Relaxed structures from a DFT study of Bi on N's site at the I2 stacking fault on (0001) in InN (P63mc)

They can include metastable forms and reference structures, such as a clean host or a free molecule. Learned potentials proposed many of the starting structures, and made any amorphous part.

A guest at one site (BiIn96N95), relaxed in r2SCAN:
192
Lattice="10.6427 -6.1446 0 0 12.2892 0 -1.7738 -1.0241 22.9259" pbc="T T T"
N 5.331 -3.079 2.132
N 8.858 -3.067 2.123
N 7.104 -0.006 2.134
N 5.332 3.077 2.119
N 8.858 3.066 2.132
N 7.085 6.137 2.132
N 0 6.154 2.132
N 3.548 6.153 2.134
N 1.775 9.203 2.123
N 0.002 -0.001 2.163
N 3.547 -0.001 2.157
N 1.774 3.07 2.157
In 8.849 -5.111 2.801
In 3.548 -2.071 2.801
In 7.092 -2.048 2.837
In 5.34 1.034 2.801
In 8.869 1.023 2.835
In -0.018 4.106 2.801
In 3.567 4.105 2.801
In 7.097 4.096 2.837
In 1.774 7.164 2.837
In 5.321 7.167 2.835
In -0.001 10.217 2.801
In 1.775 1.023 2.855
N 8.829 -5.101 4.957
N 3.549 -2.094 4.958
N 7.09 -2.047 5.002
N 5.36 1.044 4.957
N 8.869 1.023 4.999
N -0.038 4.118 4.958
N 3.585 4.118 4.957
N 7.099 4.097 5.002
N 1.774 7.162 5.002
N 5.321 7.167 4.999
N -0.002 10.195 4.957
N 1.774 1.023 5.061
In -0.076 -0.045 5.575
In 3.624 -0.045 5.576
In 1.774 3.159 5.576
In 5.325 -3.08 5.699
In 8.865 -3.072 5.695
In 7.102 -0.001 5.698
In 5.325 3.073 5.696
In 8.865 3.064 5.699
In -0.004 6.149 5.699
In 3.551 6.149 5.698
In 7.088 6.143 5.699
In 1.774 9.211 5.695
N -0.086 -0.051 7.729
N 3.633 -0.051 7.73
N 1.774 3.17 7.729
N 5.321 -3.074 7.862
N 8.871 -3.075 7.865
N 7.095 0 7.862
N 5.319 3.07 7.866
N 8.869 3.07 7.862
N -0.001 6.143 7.862
N 3.548 6.143 7.862
N 7.094 6.144 7.862
N 1.774 9.217 7.865
In 1.773 1.023 7.953
In 8.872 -5.12 8.569
In 3.545 -2.048 8.57
In 7.091 -2.047 8.561
In 5.318 1.024 8.57
In 8.869 1.023 8.55
In 0 4.091 8.57
In 3.547 4.092 8.57
In 7.099 4.097 8.561
In 1.774 7.162 8.561
In 5.321 7.167 8.55
In 0.003 10.241 8.569
Bi 1.775 1.023 10.64
N 8.73 -5.11 10.747
N 3.605 -2.174 10.748
N 7.058 -2.029 10.737
N 5.46 1.035 10.749
N 8.869 1.021 10.716
N 7.131 4.116 10.737
N -0.079 4.207 10.748
N 3.627 4.209 10.749
N 1.773 7.125 10.737
N 5.32 7.168 10.716
N -0.059 10.113 10.748
In 7.001 -4.054 11.459
In 5.288 -1.007 11.453
In 8.784 -0.968 11.46
In 7.189 2.09 11.459
In 1.773 5.081 11.453
In 8.901 5.138 11.452
In 5.406 5.178 11.46
In -0.009 8.088 11.459
In 3.555 8.089 11.46
In 1.772 -1.453 11.619
In -0.372 2.259 11.619
In 3.919 2.261 11.62
N 7.069 -4.076 13.638
N 5.308 -1.019 13.629
N 8.837 -1.015 13.639
N 7.12 2.069 13.639
N 1.773 5.105 13.629
N 5.353 5.13 13.639
N 8.881 5.126 13.628
N 0.005 8.158 13.638
N 3.541 8.159 13.639
N 1.772 -1.115 13.757
N -0.078 2.091 13.757
N 3.624 2.091 13.758
In 5.289 -3.067 14.339
In 0.006 0.002 14.334
In 3.54 0.002 14.332
In 7.072 0.022 14.337
In 1.773 3.063 14.332
In 8.9 3.078 14.338
In -0.011 6.112 14.339
In 3.557 6.112 14.337
In 7.117 6.167 14.338
In 8.792 -3.03 14.422
In 5.397 3.115 14.423
In 1.772 9.127 14.422
N 5.311 -3.072 16.506
N 0.001 -0.001 16.504
N 3.544 -0.001 16.503
N 7.087 0.007 16.504
N 1.772 3.068 16.503
N 8.88 3.074 16.505
N -0.004 6.134 16.506
N 3.55 6.133 16.504
N 7.103 6.151 16.505
N 8.844 -3.061 16.566
N 5.344 3.084 16.568
N 1.772 9.188 16.566
In 7.076 -4.099 17.22
In 1.772 -1.029 17.188
In 5.314 -1.022 17.195
In 8.858 -1.01 17.216
In -0.004 2.047 17.188
In 3.549 2.048 17.187
In 7.115 2.047 17.216
In 1.773 5.111 17.195
In 5.331 5.137 17.216
In 8.875 5.123 17.199
In -0.01 8.176 17.22
In 3.555 8.175 17.216
N 7.09 -4.1 19.379
N 1.772 -1.026 19.357
N 5.32 -1.024 19.359
N 8.866 -1.022 19.374
N -0.001 2.045 19.357
N 3.546 2.046 19.357
N 7.104 2.046 19.374
N 1.774 5.117 19.359
N 5.325 5.127 19.374
N 8.87 5.12 19.365
N -0.005 8.189 19.379
N 3.549 8.187 19.374
In 8.871 -3.075 20.048
In 3.544 -0.002 20.046
In 1.771 3.068 20.046
In 5.321 3.071 20.036
In 1.774 9.218 20.048
In 5.318 -3.07 20.053
In 0.002 0 20.051
In 7.091 -0.002 20.055
In 8.87 3.076 20.065
In 0.002 6.138 20.053
In 3.545 6.14 20.055
In 7.1 6.141 20.065
N 5.319 -3.071 22.211
N 8.872 -3.073 22.216
N 0 -0.001 22.218
N 3.545 -0.004 22.214
N 7.093 -0.002 22.214
N 1.77 3.071 22.214
N 5.322 3.072 22.199
N 8.867 3.075 22.227
N 0.001 6.14 22.211
N 3.546 6.142 22.214
N 7.098 6.14 22.227
N 1.776 9.218 22.216
In 7.092 -4.093 22.89
In -1.769 -1.023 22.917
In 1.772 -1.024 22.909
In 5.322 -1.027 22.899
In 8.868 -1.022 22.897
In 0 2.045 22.909
In 3.552 2.049 22.885
In 7.088 2.046 22.897
In 1.773 5.121 22.899
In 5.317 5.114 22.897
In 0.002 8.186 22.89
In 3.551 8.189 22.897

A guest at one site (BiIn96N95), relaxed in r2SCAN:
192
Lattice="10.6427 -6.1446 0 0 12.2892 0 -1.7738 -1.0241 22.9259" pbc="T T T"
In 5.332 -3.071 0
In 0.011 0.001 0.007
In 0.011 6.146 0
N 5.334 3.075 2.147
N 8.877 3.075 2.141
N 7.106 6.143 2.141
N 5.332 -3.069 2.157
N 8.881 -3.071 2.154
N 0.008 0 2.168
N 3.561 0.001 2.152
N 7.107 0.001 2.151
N 1.786 3.076 2.152
N 0.012 6.145 2.157
N 3.558 6.148 2.151
N 1.785 9.22 2.154
In 8.871 -5.118 2.837
In 3.558 -2.049 2.84
In 7.108 -2.05 2.837
In 1.786 1.026 2.835
In 5.335 1.026 2.836
In 8.883 1.03 2.832
In 0.009 4.099 2.84
In 3.561 4.1 2.836
In 7.109 4.1 2.836
In 1.783 7.173 2.837
In 5.338 7.171 2.832
In 0.008 10.234 2.837
N 8.865 -5.115 4.997
N 3.558 -2.055 5.002
N 7.11 -2.059 4.997
N 1.778 1.022 5.002
N 5.34 1.022 5.002
N 8.893 1.031 4.993
N 0.003 4.102 5.002
N 3.56 4.106 5.002
N 7.114 4.103 4.998
N 1.775 7.18 4.997
N 5.343 7.179 4.993
N 0.007 10.227 4.997
In 5.335 -3.068 5.701
In 8.882 -3.074 5.703
In -0.011 -0.011 5.654
In 3.559 -0.006 5.67
In 7.129 -0.01 5.657
In 1.778 3.078 5.671
In 5.341 3.079 5.67
In 8.877 3.07 5.703
In 0.015 6.147 5.701
In 7.101 6.146 5.703
In 3.56 6.172 5.657
In 1.782 9.222 5.703
N -0.042 -0.029 7.807
N 3.559 -0.001 7.835
N 7.159 -0.028 7.809
N 1.783 3.075 7.835
N 5.335 3.076 7.835
N 3.559 6.207 7.809
N 5.336 -3.058 7.867
N 8.89 -3.08 7.868
N 8.869 3.064 7.868
N 0.024 6.143 7.867
N 7.093 6.142 7.868
N 1.782 9.232 7.868
In 1.729 0.993 8.435
In 5.389 0.994 8.435
In 3.559 4.163 8.435
In 8.87 -5.128 8.562
In 7.119 -2.05 8.562
In 3.559 -2.039 8.568
In 8.89 1.016 8.563
In 0.018 4.094 8.568
In 7.099 4.094 8.57
In 1.788 7.183 8.562
In 5.329 7.184 8.563
In -0.002 10.239 8.562
N 1.708 0.981 10.595
N 5.409 0.982 10.595
N 3.559 4.186 10.595
N 8.879 -5.125 10.732
N 3.559 -2.043 10.745
N 7.112 -2.044 10.732
N 8.88 1.019 10.733
N 0.015 4.096 10.745
N 7.103 4.096 10.746
N 1.79 7.174 10.732
N 5.327 7.174 10.733
N 0.005 10.245 10.732
In 3.558 2.049 10.892
In 7.106 -4.095 11.419
In 1.784 -1.02 11.441
In 5.333 -1.019 11.441
In 0.013 2.047 11.441
In 7.103 2.047 11.442
In 1.788 5.121 11.441
In 5.329 5.121 11.442
In 0.011 8.194 11.419
In 8.88 -1.023 11.45
In 8.88 5.122 11.45
In 3.559 8.194 11.45
N 7.106 -4.094 13.583
N 1.718 -1.148 13.62
N 5.398 -1.146 13.62
N 8.847 -1.004 13.629
N -0.13 2.054 13.62
Bi 3.561 2.051 13.557
N 7.248 2.054 13.621
N 8.913 5.141 13.629
N 1.711 5.24 13.62
N 5.408 5.242 13.621
N 0.012 8.193 13.583
N 3.559 8.156 13.629
In 5.349 -3.17 14.335
In 8.785 -3.036 14.335
In 0.044 0.02 14.342
In 7.074 0.021 14.342
In 8.976 3.109 14.335
In 3.559 6.108 14.342
In -0.066 6.21 14.335
In 7.185 6.212 14.335
In 1.768 9.118 14.335
In 3.557 -0.446 14.482
In 1.397 3.296 14.482
In 5.722 3.299 14.483
N 5.336 -3.086 16.507
N 8.866 -3.067 16.508
N 0.014 0.003 16.514
N 7.104 0.003 16.514
N 8.895 3.078 16.507
N 3.559 6.143 16.514
N 0 6.156 16.507
N 7.118 6.157 16.507
N 1.782 9.204 16.508
N 3.558 -0.082 16.611
N 1.713 3.115 16.611
N 5.405 3.115 16.613
In 3.559 2.05 17.101
In 7.106 -4.095 17.223
In 8.881 -1.023 17.206
In 8.88 5.122 17.206
In 0.011 8.194 17.223
In 3.559 8.195 17.206
In 1.75 -1.051 17.253
In 5.367 -1.051 17.252
In -0.03 2.033 17.253
In 7.149 2.034 17.252
In 1.778 5.166 17.252
In 5.34 5.167 17.252
N 3.558 2.049 19.3
N 7.107 -4.095 19.384
N 1.77 -1.03 19.407
N 5.346 -1.031 19.406
N 8.883 -1.024 19.372
N -0.003 2.041 19.407
N 7.122 2.042 19.406
N 1.785 5.138 19.406
N 5.333 5.139 19.406
N 8.879 5.121 19.372
N 0.012 8.194 19.384
N 3.559 8.197 19.372
In 3.559 0.013 20.034
In 1.795 3.068 20.034
In 5.322 3.068 20.03
In 5.331 -3.078 20.079
In 8.875 -3.065 20.079
In 0.001 -0.004 20.089
In 7.116 -0.005 20.085
In 8.886 3.08 20.079
In 0.004 6.148 20.079
In 7.115 6.148 20.079
In 3.558 6.157 20.085
In 1.787 9.211 20.079
N 5.332 -3.074 22.238
N 8.879 -3.069 22.238
N 0.008 0 22.248
N 3.559 0.005 22.208
N 7.108 -0.001 22.242
N 1.788 3.072 22.208
N 5.328 3.071 22.202
N 8.882 3.078 22.238
N 0.008 6.147 22.238
N 3.558 6.149 22.242
N 7.111 6.146 22.238
N 1.786 9.216 22.238
In 7.107 -4.095 22.922
In 1.792 -1.02 22.912
In 5.327 -1.02 22.911
In 0.016 2.054 22.912
In 3.559 2.05 22.907
In 7.1 2.054 22.904
In 1.784 5.116 22.911
In 5.333 5.115 22.904
In 0.011 8.195 22.922

A guest at one site (BiIn96N95), relaxed in r2SCAN:
192
Lattice="10.6427 -6.1446 0 0 12.2892 0 -1.7738 -1.0241 22.9259" pbc="T T T"
N 5.319 -3.071 2.143
N 8.865 -3.027 2.094
N 3.589 -0.021 2.093
N 7.094 -0.001 2.138
N 8.83 3.046 2.094
N 1.777 3.118 2.093
N 5.323 3.073 2.143
N 0 6.141 2.143
N 3.547 6.144 2.138
N 7.053 6.124 2.094
N 1.812 9.19 2.094
N 0 -0.001 2.179
In 8.797 -5.08 2.7
In 1.845 1.065 2.699
In 0 10.157 2.7
In 3.543 -2.046 2.841
In 7.088 -2.043 2.837
In 5.329 1.026 2.836
In 8.867 1.015 2.835
In 0 4.091 2.841
In 3.554 4.102 2.836
In 7.098 4.098 2.841
In 1.775 7.159 2.837
In 5.312 7.171 2.835
N 8.788 -5.075 4.847
N 1.853 1.07 4.846
N -0.001 10.148 4.847
N 3.521 -2.034 5.015
N 7.083 -2.049 5
N 5.326 1.033 5
N 8.873 1.013 4.999
N -0.001 4.066 5.015
N 3.558 4.096 5
N 7.12 4.11 5.015
N 1.768 7.158 5
N 5.315 7.177 4.999
In 0 -0.001 5.098
In 5.303 -3.063 5.695
In 8.852 -3.092 5.703
In 3.539 0.023 5.703
In 7.094 -0.001 5.685
In 1.79 3.053 5.703
In 5.338 3.082 5.696
In 8.893 3.066 5.703
In -0.001 6.123 5.695
In 3.547 6.144 5.685
In 7.102 6.168 5.703
In 1.748 9.211 5.703
Bi 0 0 7.786
N 7.095 -0.002 7.846
N 3.546 6.145 7.846
N 5.273 -3.046 7.865
N 8.778 -2.971 7.876
N 3.683 0.026 7.876
N 8.823 2.941 7.876
N 5.368 3.099 7.865
N 1.864 3.176 7.876
N -0.001 6.089 7.865
N 6.958 6.17 7.876
N 1.817 9.088 7.876
In 3.499 -2.021 8.561
In 7.004 -1.993 8.581
In 8.864 0.916 8.582
In 5.416 1.073 8.581
In -0.001 4.04 8.561
In 7.142 4.123 8.561
In 3.638 4.154 8.581
In 1.776 7.062 8.581
In 5.225 7.218 8.582
In 8.497 -4.909 8.766
In 2.144 1.238 8.767
In -0.002 9.813 8.766
N 3.527 -2.038 10.74
N -0.001 4.073 10.74
N 7.114 4.107 10.74
N 7.061 -2.039 10.761
N 5.347 1.047 10.761
N 8.876 0.988 10.761
N 3.581 4.107 10.761
N 1.765 7.134 10.761
N 5.294 7.192 10.761
N 8.79 -5.077 10.897
N 1.853 1.069 10.898
N -0.001 10.15 10.897
In 8.862 -1.06 11.457
In 1.767 -1.022 11.473
In 5.293 -1.002 11.455
In -0.001 2.041 11.472
In 7.128 2.06 11.457
In 1.779 5.085 11.455
In 5.348 5.143 11.457
In 8.873 5.123 11.475
In 3.513 8.204 11.457
In 7.014 -4.051 11.556
In 3.628 2.095 11.556
In -0.001 8.099 11.556
N 1.772 -1.025 13.649
N 5.311 -1.016 13.629
N 8.865 -1.039 13.631
N -0.002 2.047 13.649
N 7.108 2.053 13.63
N 1.776 5.107 13.629
N 5.332 5.129 13.63
N 3.533 8.196 13.631
N 7.065 -4.081 13.704
N 3.578 2.065 13.706
N 8.868 5.119 13.65
N -0.002 8.159 13.704
In 8.867 -3.08 14.347
In -0.002 -0.001 14.343
In 3.542 0.002 14.343
In 7.094 0 14.32
In 1.773 3.066 14.343
In 8.873 3.074 14.348
In 3.547 6.143 14.32
In 7.099 6.147 14.348
In 1.767 9.218 14.347
In 5.289 -3.055 14.355
In 5.354 3.091 14.359
In -0.001 6.107 14.355
N 5.312 -3.067 16.513
N 8.868 -3.076 16.509
N -0.002 -0.002 16.507
N 3.545 -0.002 16.504
N 7.094 0.001 16.487
N 1.771 3.07 16.504
N 5.334 3.079 16.518
N 8.869 3.074 16.51
N 0 6.133 16.513
N 3.548 6.142 16.487
N 7.097 6.143 16.51
N 1.77 9.218 16.509
In 7.089 -4.096 17.188
In 1.772 -1.023 17.195
In 5.321 -1.018 17.189
In 8.862 -1.027 17.186
In 0 2.045 17.195
In 3.551 2.05 17.176
In 7.102 2.043 17.197
In 1.779 5.117 17.189
In 5.321 5.128 17.197
In 8.869 5.12 17.2
In -0.002 8.186 17.188
In 3.542 8.188 17.186
N 5.322 -1.022 19.348
N 8.866 -1.023 19.344
N 3.547 2.047 19.337
N 1.776 5.12 19.348
N 3.547 8.189 19.344
N 7.09 -4.098 19.354
N 1.773 -1.021 19.359
N 0.002 2.046 19.359
N 7.099 2.044 19.36
N 5.32 5.125 19.36
N 8.868 5.12 19.365
N -0.003 8.189 19.354
In 5.314 -3.07 20.033
In 8.867 -3.069 20.026
In 3.552 0.005 20.034
In 7.095 -0.007 20.041
In 1.781 3.073 20.034
In 5.317 3.069 20.024
In 8.87 3.071 20.049
In -0.001 6.136 20.033
In 3.542 6.148 20.041
In 7.095 6.146 20.049
In 1.776 9.213 20.026
In -0.001 -0.001 20.051
N 5.308 -3.067 22.195
N 8.868 -3.061 22.184
N 0.002 0.001 22.222
N 3.558 0.007 22.195
N 7.096 -0.014 22.2
N 1.786 3.077 22.195
N 5.311 3.066 22.182
N 8.869 3.069 22.221
N -0.001 6.13 22.195
N 7.092 6.146 22.221
N 3.536 6.151 22.2
N 1.783 9.21 22.184
In 7.093 -4.073 22.864
In 1.795 -1.035 22.863
In 5.32 -1.025 22.901
In 8.869 -1.025 22.904
In 3.547 2.048 22.903
In 7.075 2.036 22.864
In 0.001 2.071 22.863
In 1.773 5.119 22.901
In 5.301 5.109 22.864
In 8.868 5.12 22.905
In 0.019 8.178 22.864
In 3.547 8.193 22.904

A guest at one site (BiIn96N95), relaxed in r2SCAN:
192
Lattice="10.6427 -6.1446 0 0 12.2892 0 -1.7738 -1.0241 22.9259" pbc="T T T"
In 5.334 -3.075 0.015
In 8.861 -3.066 0.025
In 7.105 -0.007 0.012
In 5.334 3.078 0.024
In 8.861 3.07 0.016
In 7.09 6.137 0.016
In 0.005 6.155 0.015
In 3.548 6.155 0.012
In 1.777 9.205 0.025
N 0.006 0.002 2.142
N 3.549 0.001 2.141
N 1.776 3.071 2.141
N 5.33 -3.074 2.174
N 8.87 -3.069 2.181
N 7.101 -0.003 2.169
N 5.325 3.073 2.181
N 8.866 3.072 2.175
N 3.549 6.149 2.169
N 7.094 6.14 2.175
N 0.004 6.151 2.174
N 1.778 9.214 2.181
In 8.875 -5.124 2.843
In 3.554 -2.042 2.846
In 1.778 1.025 2.836
In 5.322 1.018 2.843
In 0.009 4.097 2.846
In 3.544 4.098 2.843
In 0.001 10.246 2.843
In 7.098 -2.045 2.865
In 8.869 1.023 2.86
In 7.096 4.095 2.868
In 1.779 7.168 2.865
In 5.322 7.168 2.86
N 8.871 -5.12 5.007
N 3.557 -2.049 5.01
N 7.099 -2.042 5.022
N 1.78 1.026 5.001
N 5.327 1.019 5.006
N 8.866 1.023 5.018
N 0.005 4.103 5.01
N 3.547 4.102 5.006
N 7.092 4.093 5.027
N 1.782 7.167 5.022
N 5.32 7.165 5.018
N 0.002 10.24 5.007
In 5.331 -3.077 5.699
In 8.874 -3.069 5.691
In 0.005 0.001 5.686
In 3.553 0 5.691
In 7.096 0.003 5.718
In 1.778 3.075 5.691
In 5.311 3.065 5.693
In 8.872 3.07 5.696
In 3.551 6.142 5.718
In 7.096 6.146 5.696
In 0.002 6.154 5.699
In 1.78 9.218 5.691
N 0.004 0.001 7.846
N 5.35 -3.087 7.857
N 8.876 -3.064 7.852
N 3.555 -0.006 7.852
N 7.097 0.001 7.883
N 1.774 3.08 7.852
N 5.297 3.057 7.853
N 8.865 3.072 7.856
N 3.551 6.144 7.883
N 7.094 6.139 7.856
N 0.003 6.175 7.857
N 1.786 9.217 7.852
In 8.868 -5.117 8.522
In 3.575 -2.062 8.517
In 1.782 1.028 8.522
In 0.003 4.125 8.517
In 7.072 4.082 8.515
In 0.004 10.236 8.523
In 7.108 -2.051 8.57
In 5.316 1.019 8.573
In 8.87 1.033 8.573
In 3.541 4.093 8.573
In 1.779 7.179 8.571
In 5.331 7.163 8.573
N 8.871 -5.119 10.691
N 3.605 -2.079 10.675
N 7.115 -2.056 10.743
N 1.778 1.025 10.69
N 5.309 1.013 10.744
N 8.87 1.043 10.745
N 3.533 4.089 10.744
N 7.042 4.064 10.673
N 0.003 4.16 10.675
N 1.779 7.188 10.743
N 5.339 7.158 10.745
N 0.003 10.24 10.691
In 1.832 -1.055 11.298
In 0.003 2.112 11.298
In 8.816 5.088 11.297
In 7.114 -4.105 11.45
In 5.336 -1.037 11.439
In 8.877 -1.008 11.44
In 7.081 2.045 11.44
In 1.771 5.138 11.439
In 5.313 5.108 11.44
In 0.003 8.211 11.45
In 3.567 8.19 11.44
In 3.535 2.039 11.451
N 8.798 5.078 13.45
N 1.849 -1.066 13.451
N 0.003 2.132 13.451
N 7.123 -4.111 13.63
N 5.329 -1.04 13.61
N 8.883 -1.012 13.61
N 3.524 2.033 13.63
N 7.081 2.052 13.61
N 1.765 5.133 13.61
N 5.319 5.104 13.61
N 0.002 8.223 13.63
N 3.566 8.197 13.61
In 0.002 -0.001 13.764
In 5.346 -3.085 14.323
In 8.895 -3.067 14.313
In 3.543 -0.024 14.313
In 7.098 0 14.292
In 1.752 3.078 14.313
In 5.302 3.06 14.323
In 8.854 3.09 14.313
In 3.55 6.145 14.292
In 7.105 6.121 14.313
In 0.002 6.17 14.323
In 1.793 9.235 14.313
Bi 0.002 -0.001 16.43
N 5.368 -3.098 16.495
N 8.82 -2.944 16.486
N 3.689 -0.02 16.486
N 7.098 -0.001 16.452
N 5.28 3.047 16.496
N 8.785 2.963 16.486
N 1.828 3.202 16.486
N 3.55 6.145 16.452
N 6.96 6.124 16.486
N 0.003 6.195 16.495
N 1.862 9.109 16.486
In 7.145 -4.124 17.19
In 5.421 -1.065 17.195
In 8.859 -0.92 17.195
In 3.503 2.021 17.189
In 7.014 1.984 17.195
In 5.227 5.08 17.195
In 1.79 5.225 17.195
In 3.634 8.13 17.195
In 0.002 8.247 17.19
In 2.161 -1.245 17.367
In 0.003 2.492 17.367
In 8.486 4.898 17.368
N 7.104 -4.1 19.366
N 5.339 -1.03 19.368
N 8.869 -1.009 19.368
N 3.544 2.045 19.366
N 7.086 2.039 19.368
N 1.779 5.136 19.368
N 5.31 5.115 19.368
N 0.002 8.2 19.366
N 3.562 8.183 19.368
N 1.847 -1.065 19.49
N 0.003 2.13 19.49
N 8.8 5.08 19.491
In 0.002 0 19.979
In 5.327 -3.074 20.064
In 8.833 -3.042 20.117
In 3.596 0.019 20.116
In 7.098 0 20.083
In 8.864 3.024 20.118
In 1.815 3.102 20.116
In 5.321 3.071 20.064
In 0.002 6.148 20.064
In 3.551 6.145 20.083
In 7.052 6.163 20.118
In 1.783 9.168 20.117
N 5.323 -3.072 22.23
N 0.003 0 22.173
N 7.098 0.001 22.243
N 5.325 3.073 22.231
N 0.002 6.144 22.23
N 3.551 6.145 22.243
N 8.856 -3.062 22.27
N 3.566 0.009 22.269
N 1.792 3.082 22.269
N 8.871 3.054 22.271
N 7.081 6.154 22.271
N 1.777 9.198 22.27
In -1.763 -1.019 22.896
In 1.769 -1.02 22.895
In 0.002 2.04 22.895

A guest at one site (BiIn96N95), relaxed in r2SCAN:
192
Lattice="10.6427 -6.1446 0 0 12.2892 0 -1.7738 -1.0241 22.9259" pbc="T T T"
Bi 0.001 0.001 2.019
N 8.786 -2.965 2.148
N 3.684 0.019 2.149
N 7.096 0 2.116
N 8.818 2.946 2.147
N 1.859 3.181 2.149
N 3.547 6.146 2.116
N 6.96 6.164 2.148
N 1.825 9.093 2.148
N 5.28 -3.048 2.151
N 5.364 3.097 2.151
N 0 6.097 2.151
In 3.504 -2.022 2.848
In 0.001 4.046 2.848
In 7.139 4.122 2.848
In 7.014 -1.988 2.854
In 8.858 0.924 2.855
In 5.416 1.065 2.855
In 3.63 4.158 2.855
In 1.785 7.069 2.854
In 5.228 7.21 2.855
In 8.502 -4.91 3.02
In 2.141 1.236 3.02
In -0.001 9.819 3.02
N 3.543 -2.045 5.025
N 7.083 -2.039 5.028
N 5.336 1.031 5.028
N 8.867 1.01 5.028
N 0 4.092 5.025
N 3.561 4.106 5.028
N 7.1 4.1 5.025
N 1.775 7.155 5.028
N 5.308 7.175 5.028
N 8.802 -5.082 5.144
N 1.841 1.063 5.145
N 0 10.164 5.144
In 0 0.001 5.639
In 5.319 -3.07 5.725
In 7.096 0 5.74
In 5.325 3.075 5.725
In 0 6.142 5.725
In 3.548 6.146 5.74
In 8.863 -3.025 5.772
In 3.593 -0.017 5.772
In 8.831 3.045 5.774
In 1.781 3.121 5.772
In 7.052 6.127 5.774
In 1.811 9.189 5.772
N 0 0 7.833
N 5.323 -3.073 7.891
N 8.87 -3.056 7.925
N 3.564 -0.007 7.924
N 7.096 0 7.9
N 1.775 3.091 7.924
N 5.321 3.073 7.892
N 8.853 3.066 7.927
N 0 6.147 7.891
N 3.547 6.147 7.9
N 7.081 6.135 7.927
N 1.788 9.21 7.925
In 8.877 -5.125 8.56
In 3.557 -2.052 8.61
In 7.088 -2.046 8.6
In 1.766 1.02 8.554
In 5.33 1.03 8.6
In 8.87 1.017 8.6
In 0.001 4.107 8.61
In 3.556 4.102 8.6
In 7.086 4.092 8.616
In 1.772 7.162 8.6
In 5.316 7.174 8.6
In 0 10.251 8.56
N 8.872 -5.123 10.739
N 1.77 1.023 10.731
N -0.001 10.246 10.739
N 3.549 -2.047 10.772
N 7.092 -2.049 10.764
N 5.327 1.028 10.765
N 8.869 1.023 10.764
N 0.001 4.098 10.772
N 3.553 4.1 10.764
N 7.093 4.096 10.78
N 1.771 7.168 10.764
N 5.32 7.171 10.764
In 1.769 -1.019 11.446
In 0.002 2.042 11.446
In 3.541 2.045 11.439
In 7.101 -4.101 11.45
In 5.322 -1.021 11.458
In 8.867 -1.024 11.455
In 7.099 2.047 11.467
In 1.776 5.121 11.458
In 5.322 5.125 11.467
In 8.873 5.123 11.452
In -0.002 8.201 11.451
In 3.546 8.192 11.455
N 7.095 -4.1 13.622
N 1.772 -1.019 13.618
N 5.322 -1.024 13.622
N 8.869 -1.022 13.618
N 0.004 2.045 13.618
N 3.543 2.046 13.605
N 7.099 2.046 13.635
N 1.774 5.121 13.622
N 5.321 5.125 13.635
N 8.871 5.122 13.626
N -0.003 8.195 13.622
N 3.549 8.192 13.617
In 5.318 -3.071 14.31
In 8.871 -3.069 14.3
In 0 0 14.322
In 3.551 0.004 14.309
In 7.096 -0.007 14.317
In 1.778 3.074 14.309
In 5.313 3.068 14.301
In 8.87 3.076 14.325
In -0.001 6.142 14.31
In 3.542 6.149 14.317
In 7.098 6.144 14.325
In 1.778 9.218 14.3
N 5.31 -3.066 16.47
N 8.87 -3.06 16.456
N 0.003 0.002 16.494
N 3.559 0.008 16.469
N 7.096 -0.014 16.475
N 1.786 3.079 16.469
N 5.309 3.065 16.457
N 8.87 3.071 16.497
N 0 6.132 16.47
N 7.094 6.146 16.497
N 3.536 6.153 16.475
N 1.785 9.212 16.456
In 7.095 -4.071 17.137
In 1.796 -1.034 17.137
In 7.074 2.036 17.137
In 0.002 2.073 17.137
In 5.3 5.109 17.137
In 0.021 8.18 17.137
In 5.321 -1.024 17.177
In 8.87 -1.023 17.178
In 3.546 2.047 17.178
In 1.773 5.12 17.177
In 8.87 5.121 17.183
In 3.549 8.194 17.178
N 7.092 -4.046 19.292
N 1.819 -1.045 19.291
N 5.321 -1.024 19.34
N 8.87 -1.025 19.342
N 3.549 2.049 19.342
N 7.055 2.021 19.292
N 0.004 2.098 19.291
N 1.774 5.121 19.34
N 5.277 5.099 19.292
N 0.042 8.165 19.292
N 3.547 8.194 19.342
N 8.87 5.121 19.385
In 0.078 0.045 19.894
In 8.869 2.983 19.893
In 7.018 6.19 19.893
In 5.314 -3.066 20.039
In 8.87 -3.074 20.041
In 3.557 0.004 20.039
In 7.094 -0.009 20.037
In 1.781 3.079 20.039
In 5.324 3.074 20.04
In 0.002 6.136 20.039
In 3.539 6.149 20.037
In 1.772 9.219 20.041
N 0.085 0.049 22.04
N 8.869 2.976 22.039
N 7.012 6.193 22.039
N 5.311 -3.073 22.202
N 8.87 -3.097 22.214
N 3.553 0.011 22.203
N 7.102 -0.009 22.201
N 1.785 3.072 22.203
N 5.344 3.086 22.214
N -0.006 6.136 22.202
N 3.543 6.155 22.201
N 1.752 9.23 22.214
In 8.87 5.121 22.262
In 7.082 -4.115 22.901
In 1.765 -1.002 22.902
In 5.322 -1.024 22.883
In 8.869 -1.043 22.904
In 0.014 2.03 22.902
In 7.118 2.046 22.901
In 3.565 2.058 22.904
In 1.774 5.121 22.883
In 5.331 5.142 22.901
In -0.023 8.191 22.901
In 3.531 8.203 22.904
